Relaxed structures from a DFT study of these cases:
- isopropoxodimethylaluminium adsorbed on bare TiN(100)
- the reaction AlMe2(OiPr) → C5H12AlO* + H* (by C-H scission, with the H going to the surface's N; AlMe2(OiPr) = isopropoxodimethylaluminium) on bare TiN(100)
- the reaction AlMe2(OiPr) → C5H12AlO* + H* (by C-H scission, on the surface's metal atoms; AlMe2(OiPr) = isopropoxodimethylaluminium) on bare TiN(100)
- the reaction AlMe2(OiPr) → AlMe(OiPr)* + Me* (AlMe2(OiPr) = isopropoxodimethylaluminium) on bare TiN(100)
- the reaction AlMe2(OiPr) → AlMe2* + OiPr* (AlMe2(OiPr) = isopropoxodimethylaluminium) on bare TiN(100)

They can include metastable forms and reference structures, such as a clean host or a free molecule. Learned potentials proposed many of the starting structures, and made any amorphous part.

A slab (AlC5H13N52OTi52, net moment 0.5 μB), relaxed in r2SCAN+rVV10 with the first 52 atoms held:
124
Lattice="10.77 0 0 0 10.77 0 0 0 27.5" pbc="T T F"
N 0 0 6
Ti 2.071 0.414 6
N 4.142 0.828 6
Ti 6.214 1.243 6
N 8.285 1.657 6
Ti 10.356 2.071 6
N 1.657 2.485 6
Ti 3.728 2.9 6
N 5.799 3.314 6
Ti 7.87 3.728 6
N 9.942 4.142 6
Ti 1.243 4.557 6
N 3.314 4.971 6
Ti 5.385 5.385 6
N 7.456 5.799 6
Ti 9.527 6.214 6
N 0.828 6.628 6
Ti 2.9 7.042 6
N 4.971 7.456 6
Ti 7.042 7.87 6
N 9.113 8.285 6
Ti 0.414 8.699 6
N 2.485 9.113 6
Ti 4.557 9.527 6
N 6.628 9.942 6
Ti 8.699 10.356 6
Ti 0 0 8.112
N 2.071 0.414 8.112
Ti 4.142 0.828 8.112
N 6.214 1.243 8.112
Ti 8.285 1.657 8.112
N 10.356 2.071 8.112
Ti 1.657 2.485 8.112
N 3.728 2.9 8.112
Ti 5.799 3.314 8.112
N 7.87 3.728 8.112
Ti 9.942 4.142 8.112
N 1.243 4.557 8.112
Ti 3.314 4.971 8.112
N 5.385 5.385 8.112
Ti 7.456 5.799 8.112
N 9.527 6.214 8.112
Ti 0.828 6.628 8.112
N 2.9 7.042 8.112
Ti 4.971 7.456 8.112
N 7.042 7.87 8.112
Ti 9.113 8.285 8.112
N 0.414 8.699 8.112
Ti 2.485 9.113 8.112
N 4.557 9.527 8.112
Ti 6.628 9.942 8.112
N 8.699 10.356 8.112
Ti 2.08 0.41 10.219
N 4.144 0.828 10.235
Ti 6.217 1.214 10.217
N 8.284 1.657 10.238
Ti 10.356 2.074 10.217
N 1.659 2.485 10.24
Ti 3.728 2.898 10.22
N 5.802 3.308 10.24
Ti 7.878 3.733 10.234
Ti 1.224 4.564 10.233
N 3.314 4.971 10.239
Ti 5.402 5.392 10.234
N 7.458 5.804 10.248
N 0.824 6.625 10.243
Ti 2.884 7.041 10.235
N 4.968 7.457 10.24
Ti 7.043 7.889 10.224
N 9.114 8.283 10.242
Ti 0.41 8.688 10.232
N 2.492 9.113 10.239
Ti 4.586 9.532 10.215
Ti 8.667 10.355 10.212
N 10.766 10.768 10.239
N 9.938 4.14 10.253
Ti 9.528 6.195 10.3
N 6.627 9.939 10.268
Ti 0.02 0.012 12.224
Ti 4.145 0.827 12.229
Ti 8.27 1.636 12.237
Ti 1.675 2.478 12.236
Ti 5.796 3.311 12.227
Ti 3.329 4.959 12.232
Ti 4.954 7.463 12.232
Ti 9.103 8.352 12.227
Ti 2.478 9.127 12.229
N 6.205 1.251 12.342
Ti 9.954 4.044 12.303
Ti 7.382 5.786 12.271
Ti 0.9 6.648 12.273
N 7.035 7.871 12.34
N 8.71 10.357 12.341
N 2.076 0.413 12.389
N 10.361 2.054 12.393
N 3.729 2.893 12.387
N 7.856 3.711 12.374
N 1.26 4.545 12.371
N 5.373 5.38 12.399
N 9.522 6.233 12.423
N 2.908 7.047 12.398
N 0.415 8.708 12.38
N 4.547 9.526 12.354
Ti 6.607 9.93 12.561
Al 9.579 5.902 14.293
O 6.713 10.043 14.405
H 7.845 0.982 14.611
H 6.893 5.745 14.604
H 1.36 6.778 14.603
C 7.782 6.163 15.103
C 0.396 6.756 15.136
C 7.365 0.189 15.233
H 7.562 7.221 15.279
H 9.169 9.788 15.308
H 0.19 7.79 15.432
H 5.593 1.376 15.527
H 0.619 6.192 16.048
C 8.472 10.26 16.006
C 6.353 0.878 16.134
H 7.791 5.656 16.075
H 9.027 0.195 16.628
H 8.046 9.484 16.646
H 5.857 0.138 16.766
H 6.834 1.623 16.771

A slab (AlC5H13N52OTi52), relaxed in r2SCAN+rVV10 with the first 52 atoms held:
124
Lattice="10.77 0 0 0 10.77 0 0 0 27.5" pbc="T T F"
N 0 0 6
Ti 2.071 0.414 6
N 4.142 0.828 6
Ti 6.214 1.243 6
N 8.285 1.657 6
Ti 10.356 2.071 6
N 1.657 2.485 6
Ti 3.728 2.9 6
N 5.799 3.314 6
Ti 7.87 3.728 6
N 9.942 4.142 6
Ti 1.243 4.557 6
N 3.314 4.971 6
Ti 5.385 5.385 6
N 7.456 5.799 6
Ti 9.527 6.214 6
N 0.828 6.628 6
Ti 2.9 7.042 6
N 4.971 7.456 6
Ti 7.042 7.87 6
N 9.113 8.285 6
Ti 0.414 8.699 6
N 2.485 9.113 6
Ti 4.557 9.527 6
N 6.628 9.942 6
Ti 8.699 10.356 6
Ti 0 0 8.112
N 2.071 0.414 8.112
Ti 4.142 0.828 8.112
N 6.214 1.243 8.112
Ti 8.285 1.657 8.112
N 10.356 2.071 8.112
Ti 1.657 2.485 8.112
N 3.728 2.9 8.112
Ti 5.799 3.314 8.112
N 7.87 3.728 8.112
Ti 9.942 4.142 8.112
N 1.243 4.557 8.112
Ti 3.314 4.971 8.112
N 5.385 5.385 8.112
Ti 7.456 5.799 8.112
N 9.527 6.214 8.112
Ti 0.828 6.628 8.112
N 2.9 7.042 8.112
Ti 4.971 7.456 8.112
N 7.042 7.87 8.112
Ti 9.113 8.285 8.112
N 0.414 8.699 8.112
Ti 2.485 9.113 8.112
N 4.557 9.527 8.112
Ti 6.628 9.942 8.112
N 8.699 10.356 8.112
N 0 -0.001 10.236
Ti 2.072 0.418 10.218
N 4.143 0.827 10.239
Ti 6.213 1.238 10.225
N 8.284 1.661 10.237
Ti 10.358 2.069 10.217
N 1.657 2.487 10.235
Ti 3.727 2.903 10.218
N 5.798 3.316 10.237
Ti 7.864 3.751 10.233
N 9.941 4.143 10.236
Ti 1.241 4.557 10.217
N 3.318 4.973 10.238
Ti 5.4 5.406 10.239
Ti 9.507 6.216 10.223
N 0.829 6.628 10.24
Ti 2.92 7.046 10.233
N 4.973 7.458 10.245
N 9.11 8.281 10.244
Ti 0.409 8.697 10.228
N 2.486 9.115 10.238
Ti 4.566 9.514 10.234
N 6.629 9.937 10.242
Ti 8.696 10.345 10.222
N 7.456 5.8 10.251
Ti 7.034 7.854 10.304
Ti -0.001 0.015 12.23
Ti 4.13 0.83 12.231
Ti 8.293 1.674 12.228
Ti 1.658 2.483 12.231
Ti 5.786 3.298 12.232
Ti 9.965 4.139 12.227
Ti 3.307 4.952 12.229
Ti 0.842 6.622 12.229
Ti 9.175 8.299 12.245
Ti 2.464 9.128 12.232
Ti 6.628 10.015 12.235
Ti 7.476 5.708 12.341
Ti 4.897 7.458 12.297
N 2.069 0.42 12.387
N 6.213 1.245 12.4
N 10.361 2.072 12.387
N 3.723 2.898 12.388
N 7.88 3.711 12.387
N 1.245 4.552 12.387
N 5.368 5.369 12.357
N 9.552 6.21 12.353
N 2.884 7.039 12.384
N 0.414 8.705 12.4
N 4.547 9.544 12.373
N 8.704 10.366 12.365
N 7.043 7.883 12.509
O 7.478 5.96 14.437
Al 6.901 7.654 14.414
H 4.121 7.281 14.487
H 6.392 3.535 14.8
H 8.681 4.414 14.986
C 4.994 7.706 15.002
H 9.117 8.893 15.096
H 7.753 9.987 15.167
H 4.713 8.725 15.285
C 7.856 5.004 15.415
C 8.052 8.95 15.357
C 6.696 4.066 15.707
H 5.047 7.114 15.927
H 5.836 4.627 16.081
H 6.98 3.316 16.449
H 9.175 6.375 16.434
H 7.994 8.799 16.441
C 8.355 5.696 16.671
H 7.551 6.274 17.136
H 8.708 4.963 17.397
